Relaxed structures from a DFT study of an N vacancy near the interface of Si3N4 on the polar faces of GaN

They can include metastable forms and reference structures, such as a clean host or a free molecule. Learned potentials proposed many of the starting structures, and made any amorphous part.

A reaction's end (Ga75H23N145Si50, charge +1), relaxed in r2SCAN:
293
Lattice="11.4786 0 0 -0.4415 11.4701 0 -0.2932 -0.2245 23.9293" pbc="T T T"
H 7.239 10.203 0.055
N 10.153 1.219 0.445
N 0.024 6.623 0.543
N 9.179 4.395 0.683
N 1.681 0.424 0.844
N 6.994 1.944 0.798
N 3.835 2.702 0.836
N 0.753 3.555 0.831
N 6.132 4.963 0.753
N 3.041 5.763 0.849
N 10.536 9.626 0.782
N 4.297 11.068 0.797
N 8.286 7.359 0.95
N 5.26 8.063 0.91
N 2.176 8.852 0.851
N 7.407 10.365 1.04
Ga 8.737 2.489 1.239
Ga 0.396 1.671 1.348
Ga 1.777 7.021 1.347
Ga 10.126 7.831 1.338
Ga 9.222 10.959 1.306
Ga 6.527 0.253 1.438
Ga 3.37 0.891 1.445
Ga 5.69 3.154 1.389
Ga 2.573 4.071 1.445
Ga 10.945 4.867 1.409
Ga 7.841 5.552 1.445
Ga 4.743 6.238 1.379
Ga 0.838 10.175 1.378
Ga 3.927 9.315 1.531
Ga 6.967 8.587 1.627
N 0.351 1.733 3.331
N 8.793 2.498 3.266
N 10.965 4.827 3.333
N 4.801 6.253 3.338
N 1.687 7.085 3.341
N 10.1 7.843 3.311
N 9.212 10.929 3.296
N 6.531 0.18 3.408
N 3.471 0.932 3.402
N 5.654 3.233 3.353
N 2.559 3.98 3.388
N 7.877 5.542 3.372
N 0.81 10.118 3.362
N 6.956 8.582 3.547
N 3.93 9.319 3.473
Ga 7.013 1.984 3.946
Ga 3.007 5.782 3.945
Ga 1.676 0.449 3.975
Ga 10.088 1.235 3.977
Ga 3.899 2.727 4.005
Ga 0.797 3.502 3.986
Ga 9.211 4.261 3.971
Ga 6.107 4.998 3.988
Ga -0.054 6.594 3.999
Ga 8.351 7.321 4.003
Ga 2.115 8.853 4
Ga 10.524 9.643 3.962
Ga 7.452 10.416 3.996
Ga 4.341 11.144 4.04
Ga 5.187 7.948 4.188
N 10.107 1.26 5.947
N 7.008 1.995 5.926
N 0.816 3.525 5.945
N 9.22 4.287 5.927
N 6.13 5.028 5.932
N 3.01 5.809 5.914
N 10.51 9.655 5.934
N 1.682 0.471 5.96
N 3.902 2.776 5.959
N -0.047 6.581 5.952
N 8.389 7.332 5.956
N 2.081 8.887 5.963
N 7.499 10.472 5.958
N 4.323 11.223 5.994
Ga 4.804 6.379 6.433
H 5.391 8.721 6.362
Ga 6.563 0.241 6.613
Ga 3.419 1.044 6.622
Ga 0.385 1.764 6.625
Ga 8.763 2.511 6.582
Ga 5.672 3.261 6.582
Ga 2.58 4.048 6.59
Ga 10.983 4.791 6.588
Ga 7.882 5.543 6.563
Ga 1.725 7.075 6.592
Ga 10.172 7.87 6.611
Ga 0.753 10.188 6.63
Ga 9.262 10.98 6.618
Ga 7.382 8.734 6.689
Ga 3.617 9.63 6.72
H 5.563 9.371 6.821
N 4.805 6.345 8.441
N 8.763 2.508 8.534
N 5.668 3.259 8.532
N 2.587 4.044 8.548
N 10.997 4.803 8.539
N 7.89 5.578 8.494
N 1.723 7.107 8.528
N 7.044 8.641 8.548
N 6.55 0.208 8.567
N 3.446 0.99 8.574
N 0.396 1.748 8.596
N 10.125 7.918 8.555
N 3.87 9.388 8.573
N 0.815 10.166 8.595
N 9.225 10.93 8.574
Ga 9.212 4.308 9.132
Ga 6.123 5.051 9.122
Ga -0.041 6.603 9.148
Ga 5.242 8.096 9.125
Ga 10.096 1.252 9.209
Ga 6.996 2.008 9.193
Ga 3.902 2.778 9.221
Ga 0.845 3.536 9.246
Ga 3.039 5.828 9.167
Ga 8.37 7.337 9.158
Ga 7.46 10.441 9.227
Ga 4.324 11.188 9.211
Ga 1.707 0.464 9.296
Ga 2.106 8.863 9.26
Ga 10.548 9.697 9.309
N 10.068 1.255 11.142
N 9.202 4.352 11.051
N 6.141 5.007 11.079
N 3.021 5.82 11.119
N -0.051 6.645 11.061
N 8.356 7.386 11.053
N 5.253 8.067 11.053
N 4.281 11.111 11.126
N 6.996 1.978 11.154
N 3.9 2.771 11.168
N 0.836 3.542 11.237
N 2.148 8.844 11.194
N 7.436 10.413 11.173
N 1.72 0.438 11.267
N 10.558 9.755 11.328
Ga 6.481 0.178 11.733
Ga 8.778 2.577 11.704
Ga 10.964 4.877 11.662
Ga 7.871 5.628 11.722
Ga 4.805 6.267 11.702
Ga 10.105 7.907 11.75
Ga 7.005 8.599 11.71
Ga 5.67 3.238 11.773
Ga 1.685 7.053 11.824
Ga 3.939 9.295 11.762
Ga 3.486 0.984 11.88
Ga 0.358 1.727 11.859
Ga 2.612 4.071 11.922
Ga 9.135 11.017 11.899
Ga 0.934 10.118 12.033
H 0.217 1.523 13.393
H 3.731 1.124 13.451
N 6.107 0.005 13.556
N 8.949 2.954 13.552
N 10.797 5.203 13.588
N 8.083 5.777 13.633
N 5.019 6.107 13.593
N 10.003 7.822 13.639
N 6.987 8.284 13.591
N 1.407 7.125 13.739
N 4.065 8.686 13.739
N 2.957 4.283 13.794
N 9.034 -0.008 13.937
N 5.587 3.14 13.861
H -0.013 4.535 14.009
N 1.569 9.815 13.961
H 6.559 3.39 14.083
Si 9.153 4.576 14.088
H 4.268 9.62 14.13
Si 8.404 7.421 14.155
Si 5.5 7.612 14.198
Si -0.212 6.836 14.274
Si 4.562 4.653 14.356
H 0.453 2.655 14.454
Si 2.387 8.334 14.485
H 9.331 10.967 14.494
Si 5.612 1.335 14.593
Si 6.966 11.172 14.627
Si 8.843 1.718 14.717
N 0.555 3.401 15.147
N 7.267 1.373 15.287
Si 2.179 3.905 15.265
Si 0.894 10.593 15.258
N 1.521 0.8 15.506
N 10.669 10.638 15.68
N 3.372 2.733 15.84
N 9.208 4.325 15.751
N 4.661 0.455 15.904
N 10.105 1.834 15.909
N 5.695 7.645 15.906
N 8.47 7.854 15.859
N 6.592 10.168 15.929
N -0.384 6.784 16.019
N 4.712 4.828 16.086
Si 10.621 3.457 16.175
N 2.808 8.037 16.168
Si -0.1 0.798 16.288
Si 3.022 1.172 16.277
H 9.044 5.108 16.37
N 1.956 5.252 16.396
Si 7.04 8.582 16.449
Si 9.806 7.577 16.903
Si 4.377 7.92 16.904
N 1.287 10.018 16.896
Si 5.272 10.857 16.924
Si 4.541 3.334 16.981
H 6.432 2.058 17.077
Si 3.449 5.386 17.204
Si 0.504 5.745 17.158
Si -0.366 10.188 17.302
N 4.248 9.57 17.531
N 11.079 4.202 17.616
Si 2.511 9.16 17.607
N 5.695 2.352 17.723
H 6.809 6.037 17.84
N 2.595 1.343 17.924
N 10.301 8.906 17.945
N -0.144 0.306 18.007
N 9.396 6.425 18.091
N 4.065 6.69 18.103
N 6.852 0.109 18.178
N 3.497 3.991 18.197
N 7.084 8.757 18.16
H 2.052 0.599 18.337
N 0.604 6.739 18.593
H 8.739 2.128 18.658
Si 7.925 5.98 18.797
Si 2.673 2.719 18.936
Si 7.37 10.35 18.89
N 9.643 2.194 19.12
Si 10.061 3.875 19.053
Si 5.91 1.261 19.157
N 8.354 4.413 19.333
N 2.108 8.839 19.34
Si 10.36 0.673 19.42
Si 10.564 6.502 19.378
N 8.978 10.661 19.509
Si 6.501 8.112 19.725
Si 10.108 9.285 19.65
Si 4.276 6.264 19.828
Si 1.606 7.257 19.945
N 4.977 -0.084 19.961
N 1.299 3.014 19.965
N 3.814 2.282 20.121
N 10.926 4.965 20.079
N 5.427 4.888 20.17
N 2.565 5.847 20.274
N 7.496 6.847 20.252
N 9.894 7.76 20.325
N 4.893 7.91 20.278
N 6.64 9.74 20.328
N 6.4 2.458 20.372
Si 7.115 4.022 20.432
N 2.142 0.305 20.51
Si 1.125 4.641 20.612
N -0.03 9.875 20.605
Si 1.715 10.05 20.588
Si 3.775 0.723 20.801
Si 4.895 3.352 20.754
Si 4.778 9.718 20.812
N 10.986 0.924 21.136
Si 1.129 1.584 21.052
H -0.389 10.689 21.12
Si 8.688 7.359 21.478
H 0.163 8.222 21.526
N 0.702 7.356 21.566
N 3.132 9.857 21.687
Si 7.254 10.079 21.929
N 8.359 0.269 22.155
N 7.362 4.288 22.171
N 0.771 4.817 22.323
N 8.196 8.728 22.34
N 4.514 3.621 22.413
N 9.542 6.014 22.368
N 5.525 10.126 22.419
H 7.558 0.812 22.502
N 4.073 0.918 22.482
Si 9.799 1.245 22.492
N 1.671 2.286 22.538
N 10.115 3.02 22.52
H 5.491 6.11 22.565
Si -0.167 6.226 22.644
Si 8.966 4.384 22.832
Si 5.786 4.71 22.931
Si 3.424 2.39 23.042
Si 0.375 3.339 23.036
Si 4.043 10.803 22.967
H 10.173 9.386 23.689
H 5.026 7.931 23.822
H 1.964 8.641 23.759
H 7.919 7.329 23.873

A reaction's end (Ga75H23N145Si50, charge +1), relaxed in r2SCAN:
293
Lattice="11.4786 0 0 -0.4415 11.4701 0 -0.2932 -0.2245 23.9293" pbc="T T T"
H 7.249 10.261 0.035
N 10.154 1.221 0.444
N 0.02 6.623 0.547
N 9.178 4.396 0.682
N 6.136 4.959 0.741
N 1.679 0.421 0.844
N 6.996 1.949 0.793
N 3.834 2.704 0.83
N 0.748 3.553 0.831
N 3.021 5.758 0.828
N 2.164 8.85 0.837
N 10.536 9.626 0.789
N 4.299 11.079 0.785
N 8.294 7.352 0.937
N 5.257 8.063 0.892
N 7.414 10.384 1.025
Ga 8.739 2.491 1.239
Ga 0.395 1.669 1.35
Ga 4.733 6.218 1.325
Ga 10.127 7.832 1.348
Ga 9.23 10.965 1.311
Ga 6.527 0.261 1.437
Ga 3.367 0.894 1.443
Ga 5.688 3.153 1.385
Ga 2.567 4.066 1.442
Ga 10.943 4.867 1.411
Ga 7.84 5.551 1.446
Ga 1.771 7.021 1.35
Ga 0.837 10.174 1.387
Ga 3.912 9.331 1.484
Ga 6.989 8.601 1.569
N 0.351 1.729 3.331
N 8.796 2.503 3.265
N 10.963 4.832 3.336
N 4.789 6.224 3.284
N 1.688 7.086 3.347
N 10.089 7.846 3.32
N 9.217 10.928 3.298
N 6.535 0.186 3.398
N 3.472 0.931 3.397
N 5.651 3.231 3.35
N 2.554 3.975 3.386
N 7.868 5.548 3.375
N 3.924 9.338 3.434
N 0.821 10.111 3.37
N 6.963 8.595 3.502
Ga 7.017 1.988 3.946
Ga 2.998 5.772 3.941
Ga 5.192 7.97 3.909
Ga 1.679 0.447 3.982
Ga 10.089 1.235 3.985
Ga 3.895 2.723 4.009
Ga 0.789 3.498 3.986
Ga 9.208 4.267 3.975
Ga 6.101 4.993 3.979
Ga -0.06 6.6 4.01
Ga 8.339 7.328 4.022
Ga 2.126 8.852 4.022
Ga 10.531 9.645 3.975
Ga 7.456 10.431 4.005
Ga 4.351 11.16 4.049
H 4.996 7.427 5.505
N 7.022 2.001 5.921
N 0.791 3.514 5.944
N 9.21 4.305 5.929
N 6.126 4.997 5.93
N 2.966 5.772 5.916
N 10.547 9.656 5.94
N 1.69 0.465 5.961
N 10.105 1.255 5.95
N 3.896 2.768 5.964
N -0.071 6.605 5.96
N 8.292 7.384 5.971
N 2.2 8.882 5.979
N 7.511 10.492 5.954
N 4.347 11.247 5.991
H 5.454 8.942 6.459
Ga 6.58 0.244 6.607
Ga 3.43 1.016 6.626
Ga 0.381 1.744 6.628
Ga 8.771 2.517 6.585
Ga 5.677 3.22 6.587
Ga 2.543 4.006 6.598
Ga 10.976 4.803 6.59
Ga 7.873 5.568 6.568
Ga 4.726 6.128 6.557
Ga 1.716 7.095 6.597
Ga 10.104 7.894 6.611
Ga 0.823 10.162 6.63
Ga 9.266 10.959 6.62
Ga 7.127 8.768 6.668
Ga 3.86 9.548 6.698
N 8.765 2.513 8.536
N 5.668 3.255 8.535
N 10.997 4.805 8.539
N 7.883 5.583 8.498
N 4.797 6.329 8.474
N 1.722 7.107 8.531
N 6.556 0.212 8.565
N 3.449 0.987 8.579
N 0.397 1.744 8.598
N 2.581 4.037 8.553
N 10.116 7.919 8.554
N 7.03 8.653 8.569
N 3.887 9.39 8.592
N 0.824 10.161 8.595
N 9.229 10.929 8.576
Ga 9.211 4.314 9.132
Ga 6.136 5.035 9.149
Ga -0.049 6.611 9.144
Ga 8.355 7.357 9.148
Ga 5.246 8.11 9.139
Ga 10.096 1.249 9.208
Ga 7 2.002 9.196
Ga 3.9 2.771 9.226
Ga 3.014 5.82 9.193
Ga 2.125 8.87 9.249
Ga 7.463 10.439 9.227
Ga 4.328 11.184 9.211
Ga 1.711 0.458 9.295
Ga 0.837 3.53 9.25
Ga 10.553 9.696 9.301
N 8.354 7.386 11.05
N 10.068 1.255 11.142
N 9.201 4.353 11.052
N 6.141 5.002 11.094
N 3.016 5.815 11.132
N -0.052 6.646 11.059
N 5.251 8.057 11.067
N 4.283 11.111 11.131
N 6.997 1.977 11.157
N 3.9 2.77 11.173
N 0.833 3.541 11.24
N 2.151 8.842 11.191
N 7.437 10.413 11.177
N 1.721 0.438 11.268
N 10.56 9.755 11.326
Ga 6.483 0.175 11.735
Ga 8.78 2.577 11.705
Ga 10.963 4.879 11.662
Ga 7.874 5.632 11.725
Ga 4.802 6.264 11.711
Ga 10.102 7.908 11.746
Ga 7.005 8.598 11.711
Ga 5.67 3.232 11.781
Ga 1.681 7.058 11.824
Ga 3.939 9.294 11.762
Ga 3.488 0.98 11.882
Ga 0.357 1.724 11.86
Ga 2.609 4.065 11.928
Ga 9.136 11.015 11.896
Ga 0.935 10.115 12.028
H 0.216 1.523 13.394
H 3.737 1.127 13.454
N 6.107 0.002 13.558
N 8.949 2.954 13.554
N 10.796 5.203 13.589
N 8.083 5.777 13.636
N 5.018 6.104 13.6
N 10.003 7.822 13.637
N 6.987 8.284 13.594
N 1.407 7.125 13.741
N 4.065 8.684 13.743
N 2.957 4.279 13.798
N 9.034 -0.007 13.939
N 5.587 3.138 13.865
H -0.013 4.535 14.009
N 1.57 9.814 13.961
H 6.558 3.388 14.088
Si 9.153 4.575 14.088
H 4.268 9.619 14.132
Si 8.405 7.422 14.155
Si 5.501 7.611 14.2
Si -0.213 6.837 14.273
Si 4.562 4.65 14.36
H 0.452 2.655 14.454
Si 2.388 8.334 14.486
H 9.331 10.967 14.495
Si 5.61 1.332 14.593
Si 6.966 11.172 14.627
Si 8.842 1.717 14.717
N 0.555 3.4 15.148
N 7.266 1.372 15.289
Si 2.178 3.903 15.267
Si 0.895 10.593 15.257
N 1.521 0.8 15.505
N 10.67 10.637 15.68
N 3.372 2.732 15.843
N 9.209 4.325 15.753
N 4.66 0.452 15.906
N 10.104 1.833 15.911
N 5.696 7.643 15.908
N 8.471 7.855 15.859
N 6.592 10.166 15.929
N -0.383 6.784 16.019
N 4.713 4.827 16.089
Si 10.62 3.456 16.175
N 2.808 8.036 16.17
Si -0.1 0.797 16.287
Si 3.022 1.171 16.278
H 9.046 5.109 16.37
N 1.956 5.25 16.397
Si 7.041 8.581 16.447
Si 9.807 7.578 16.902
Si 4.377 7.919 16.905
N 1.289 10.019 16.897
Si 5.272 10.855 16.922
Si 4.541 3.333 16.982
H 6.43 2.057 17.072
Si 3.449 5.385 17.204
Si 0.504 5.745 17.157
Si -0.364 10.188 17.302
N 4.249 9.568 17.533
N 11.079 4.201 17.616
Si 2.511 9.159 17.606
N 5.696 2.351 17.722
H 6.809 6.038 17.837
N 2.592 1.343 17.925
N 10.304 8.906 17.945
N -0.143 0.306 18.007
N 9.397 6.425 18.09
N 4.065 6.689 18.104
N 6.855 0.107 18.176
N 3.496 3.991 18.198
N 7.086 8.755 18.158
H 2.047 0.6 18.336
H 8.746 2.126 18.643
N 0.605 6.737 18.594
Si 7.925 5.98 18.793
Si 2.669 2.72 18.934
Si 7.372 10.348 18.887
N 9.642 2.193 19.121
Si 10.062 3.874 19.051
Si 5.914 1.258 19.152
N 8.354 4.412 19.328
N 2.108 8.839 19.34
Si 10.36 0.672 19.418
Si 10.565 6.501 19.375
N 8.979 10.659 19.509
Si 10.11 9.284 19.649
Si 6.502 8.111 19.722
Si 4.276 6.264 19.827
Si 1.606 7.256 19.945
N 4.977 -0.083 19.956
N 1.295 3.015 19.965
N 3.808 2.285 20.121
N 10.924 4.965 20.079
N 5.429 4.887 20.168
N 7.497 6.846 20.25
N 2.565 5.847 20.276
N 9.896 7.759 20.324
N 4.894 7.91 20.278
N 6.639 9.739 20.324
N 6.399 2.456 20.368
Si 7.116 4.019 20.425
N 2.141 0.305 20.508
Si 1.122 4.642 20.612
N -0.029 9.874 20.607
Si 1.715 10.05 20.587
Si 4.894 3.352 20.748
Si 3.774 0.725 20.794
Si 4.779 9.719 20.806
N 10.986 0.923 21.136
Si 1.128 1.585 21.051
H -0.388 10.69 21.12
Si 8.689 7.358 21.473
H 0.163 8.222 21.526
N 0.703 7.357 21.569
N 3.134 9.859 21.683
Si 7.257 10.078 21.922
N 8.36 0.269 22.151
N 7.367 4.283 22.164
N 0.767 4.817 22.323
N 8.197 8.727 22.336
N 4.515 3.622 22.408
N 9.542 6.014 22.367
N 5.528 10.128 22.414
H 7.558 0.812 22.493
N 4.074 0.924 22.474
Si 9.799 1.245 22.49
N 1.671 2.287 22.537
N 10.115 3.019 22.519
H 5.498 6.108 22.56
Si -0.168 6.226 22.645
Si 8.968 4.383 22.83
Si 5.794 4.704 22.918
Si 3.424 2.393 23.036
Si 0.373 3.338 23.036
Si 4.046 10.811 22.956
H 1.933 8.632 23.743
H 10.176 9.384 23.696
H 5.021 7.933 23.804
H 7.945 7.303 23.856

A reaction's end (Ga75H23N145Si50, charge +1), relaxed in r2SCAN:
293
Lattice="11.4786 0 0 -0.4415 11.4701 0 -0.2932 -0.2245 23.9293" pbc="T T T"
H 7.252 10.374 0.005
N 10.165 1.237 0.442
N 0.04 6.631 0.546
N 9.192 4.404 0.682
N 1.687 0.439 0.842
N 6.999 1.974 0.797
N 3.843 2.719 0.833
N 0.766 3.569 0.835
N 6.144 4.979 0.751
N 2.163 8.86 0.818
N 10.539 9.639 0.78
N 4.308 11.108 0.769
N 3.056 5.777 0.878
N 8.321 7.348 0.912
N 5.272 8.085 0.878
N 7.426 10.428 0.998
Ga 8.747 2.502 1.241
Ga 10.148 7.84 1.342
Ga 9.242 10.985 1.31
Ga 6.53 0.286 1.44
Ga 3.374 0.91 1.443
Ga 0.403 1.685 1.353
Ga 5.694 3.174 1.395
Ga 10.957 4.878 1.414
Ga 7.856 5.556 1.449
Ga 4.765 6.248 1.362
Ga 1.785 7.035 1.362
Ga 3.912 9.36 1.44
Ga 0.839 10.19 1.374
Ga 2.582 4.079 1.455
Ga 7.032 8.631 1.485
N 0.355 1.745 3.335
N 8.802 2.507 3.266
N 10.976 4.838 3.338
N 10.114 7.849 3.308
N 9.224 10.941 3.293
N 6.538 0.203 3.395
N 3.472 0.952 3.4
N 5.655 3.26 3.363
N 2.572 3.995 3.404
N 7.884 5.549 3.373
N 4.839 6.302 3.353
N 1.704 7.097 3.358
N 7.04 8.625 3.418
N 3.921 9.391 3.373
N 0.814 10.131 3.355
Ga 5.27 8.096 3.819
Ga 7.021 2.002 3.949
Ga 1.679 0.459 3.983
Ga 10.092 1.239 3.99
Ga 3.905 2.733 4.024
Ga 0.801 3.509 3.996
Ga 9.221 4.266 3.977
Ga 6.121 5.019 4.002
Ga 3.029 5.785 3.963
Ga -0.047 6.605 4.016
Ga 8.366 7.327 4.009
Ga 2.116 8.886 4.011
Ga 10.53 9.65 3.972
Ga 7.463 10.444 3.999
Ga 4.351 11.176 4.037
H 3.543 7.598 4.915
H 4.144 7.796 5.347
N 7.009 1.983 5.923
N 9.215 4.275 5.929
N 8.308 7.349 5.947
N 10.518 9.646 5.931
N 7.426 10.388 5.948
N 1.678 0.461 5.959
N 10.079 1.211 5.954
N 3.9 2.74 5.977
N 0.8 3.507 5.953
N 6.124 5.018 5.951
N 3.026 5.777 5.965
N -0.072 6.591 5.964
N 2.126 8.904 5.988
N 4.342 11.174 5.987
Ga 6.878 8.588 6.542
Ga 6.567 0.208 6.599
Ga 3.425 0.978 6.629
Ga 0.361 1.728 6.628
Ga 8.763 2.492 6.587
Ga 5.673 3.215 6.598
Ga 2.559 3.996 6.617
Ga 10.977 4.79 6.594
Ga 7.893 5.552 6.564
Ga 1.703 7.088 6.608
Ga 10.078 7.884 6.602
Ga 0.779 10.167 6.636
Ga 9.193 10.895 6.611
Ga 4.785 6.167 6.675
Ga 3.84 9.474 6.686
N 8.753 2.495 8.536
N 5.66 3.233 8.544
N 10.988 4.788 8.542
N 7.873 5.561 8.496
N 1.71 7.088 8.541
N 10.096 7.903 8.546
N 6.971 8.619 8.499
N 6.538 0.193 8.556
N 3.437 0.963 8.578
N 0.379 1.723 8.597
N 2.568 4.01 8.568
N 4.782 6.28 8.573
N 3.884 9.358 8.579
N 0.803 10.148 8.599
N 9.199 10.903 8.566
Ga 9.203 4.297 9.133
Ga -0.069 6.599 9.143
Ga 8.32 7.354 9.115
Ga 10.075 1.221 9.199
Ga 6.992 1.976 9.196
Ga 3.891 2.746 9.233
Ga 6.141 4.999 9.183
Ga 2.987 5.791 9.221
Ga 5.232 8.081 9.162
Ga 2.108 8.855 9.245
Ga 7.431 10.39 9.184
Ga 4.317 11.159 9.203
Ga 1.695 0.442 9.297
Ga 0.821 3.507 9.254
Ga 10.529 9.678 9.294
N 8.335 7.375 11.028
N 10.055 1.238 11.135
N 9.193 4.339 11.052
N 6.137 4.979 11.119
N -0.065 6.633 11.058
N 5.236 8.043 11.084
N 4.27 11.092 11.124
N 6.988 1.958 11.157
N 3.891 2.751 11.179
N 0.821 3.522 11.245
N 2.998 5.798 11.153
N 2.139 8.83 11.188
N 7.42 10.389 11.151
N 1.708 0.424 11.268
N 10.545 9.74 11.318
Ga 6.473 0.154 11.725
Ga 8.77 2.563 11.703
Ga 10.955 4.865 11.661
Ga 7.869 5.622 11.724
Ga 4.79 6.246 11.717
Ga 10.083 7.894 11.734
Ga 6.994 8.584 11.709
Ga 5.663 3.209 11.791
Ga 1.667 7.047 11.828
Ga 3.925 9.281 11.768
Ga 3.476 0.96 11.882
Ga 0.341 1.706 11.861
Ga 2.597 4.045 11.937
Ga 9.117 10.997 11.876
Ga 0.92 10.101 12.023
H 0.197 1.508 13.396
H 3.723 1.106 13.453
N 6.103 -0.004 13.553
N 8.944 2.947 13.551
N 10.792 5.196 13.588
N 8.081 5.773 13.635
N 5.013 6.098 13.605
N 9.996 7.816 13.629
N 6.983 8.278 13.594
N 1.401 7.12 13.743
N 4.059 8.678 13.747
N 2.954 4.27 13.802
N 9.028 -0.015 13.929
N 5.582 3.127 13.87
H -0.016 4.532 14.008
N 1.565 9.808 13.958
H 6.554 3.378 14.089
Si 9.149 4.569 14.087
H 4.262 9.613 14.136
Si 8.401 7.416 14.153
Si 5.496 7.605 14.2
Si -0.22 6.833 14.269
Si 4.558 4.643 14.362
H 0.45 2.653 14.456
Si 2.382 8.329 14.487
H 9.328 10.958 14.48
Si 5.612 1.325 14.592
Si 6.964 11.164 14.621
Si 8.841 1.708 14.713
N 0.553 3.396 15.151
N 7.265 1.364 15.285
Si 2.176 3.899 15.271
Si 0.896 10.593 15.253
N 1.524 0.801 15.503
N 10.671 10.639 15.676
N 3.372 2.732 15.849
N 9.204 4.322 15.752
N 4.661 0.452 15.906
N 10.101 1.831 15.908
N 5.696 7.641 15.908
N 8.471 7.852 15.857
N 6.592 10.164 15.927
N -0.385 6.784 16.016
N 4.715 4.826 16.09
Si 10.616 3.454 16.176
N 2.806 8.035 16.172
Si -0.099 0.798 16.282
Si 3.023 1.17 16.279
H 9.043 5.11 16.366
N 1.957 5.25 16.397
Si 7.041 8.579 16.445
Si 9.808 7.579 16.9
Si 4.378 7.92 16.904
N 1.291 10.022 16.894
Si 5.275 10.855 16.921
Si 4.543 3.334 16.984
H 6.432 2.059 17.068
Si 3.451 5.387 17.203
Si 0.505 5.747 17.154
Si -0.362 10.19 17.297
N 4.251 9.57 17.532
N 11.079 4.203 17.615
Si 2.513 9.163 17.604
N 5.702 2.354 17.721
H 6.813 6.038 17.839
N 2.593 1.345 17.927
N 10.307 8.909 17.941
N -0.141 0.309 18.003
N 9.401 6.428 18.089
N 4.067 6.691 18.103
N 6.862 0.111 18.172
N 3.5 3.996 18.199
N 7.091 8.757 18.155
H 2.044 0.605 18.338
H 8.753 2.131 18.642
N 0.611 6.741 18.59
Si 7.931 5.983 18.794
Si 2.671 2.725 18.933
Si 7.38 10.351 18.88
Si 5.924 1.265 19.149
N 9.647 2.197 19.123
Si 10.068 3.878 19.053
N 8.361 4.417 19.333
N 2.113 8.845 19.338
Si 10.367 0.676 19.417
Si 10.571 6.504 19.372
N 8.985 10.663 19.507
Si 10.118 9.289 19.645
Si 6.508 8.116 19.72
Si 4.282 6.27 19.825
Si 1.612 7.262 19.942
N 4.984 -0.072 19.951
N 1.299 3.021 19.964
N 3.811 2.298 20.121
N 10.932 4.971 20.08
N 5.436 4.896 20.169
N 7.505 6.853 20.25
N 2.571 5.854 20.276
N 9.908 7.764 20.32
N 4.9 7.916 20.276
N 6.646 9.746 20.318
N 6.404 2.464 20.369
Si 7.122 4.026 20.43
N 2.147 0.313 20.508
Si 1.13 4.649 20.611
N -0.022 9.882 20.602
Si 1.722 10.059 20.584
Si 4.9 3.361 20.75
Si 3.78 0.737 20.788
Si 4.787 9.728 20.801
N 10.994 0.931 21.135
Si 1.135 1.593 21.051
H -0.383 10.696 21.117
Si 8.7 7.367 21.468
H 0.171 8.231 21.524
N 0.713 7.367 21.568
N 3.145 9.872 21.679
Si 7.269 10.086 21.912
N 8.37 0.279 22.144
N 7.375 4.293 22.17
N 0.782 4.827 22.324
N 8.211 8.739 22.327
N 4.523 3.637 22.411
N 9.554 6.024 22.367
N 5.539 10.142 22.407
H 7.564 0.827 22.469
N 4.085 0.942 22.466
Si 9.81 1.256 22.488
N 1.68 2.297 22.538
N 10.128 3.031 22.519
H 5.508 6.122 22.562
Si -0.155 6.236 22.644
Si 8.979 4.393 22.83
Si 5.8 4.718 22.924
Si 4.06 10.832 22.945
Si 3.432 2.407 23.036
Si 0.386 3.349 23.038
H 1.912 8.626 23.724
H 10.17 9.396 23.688
H 7.993 7.259 23.827
H 5.014 7.917 23.785
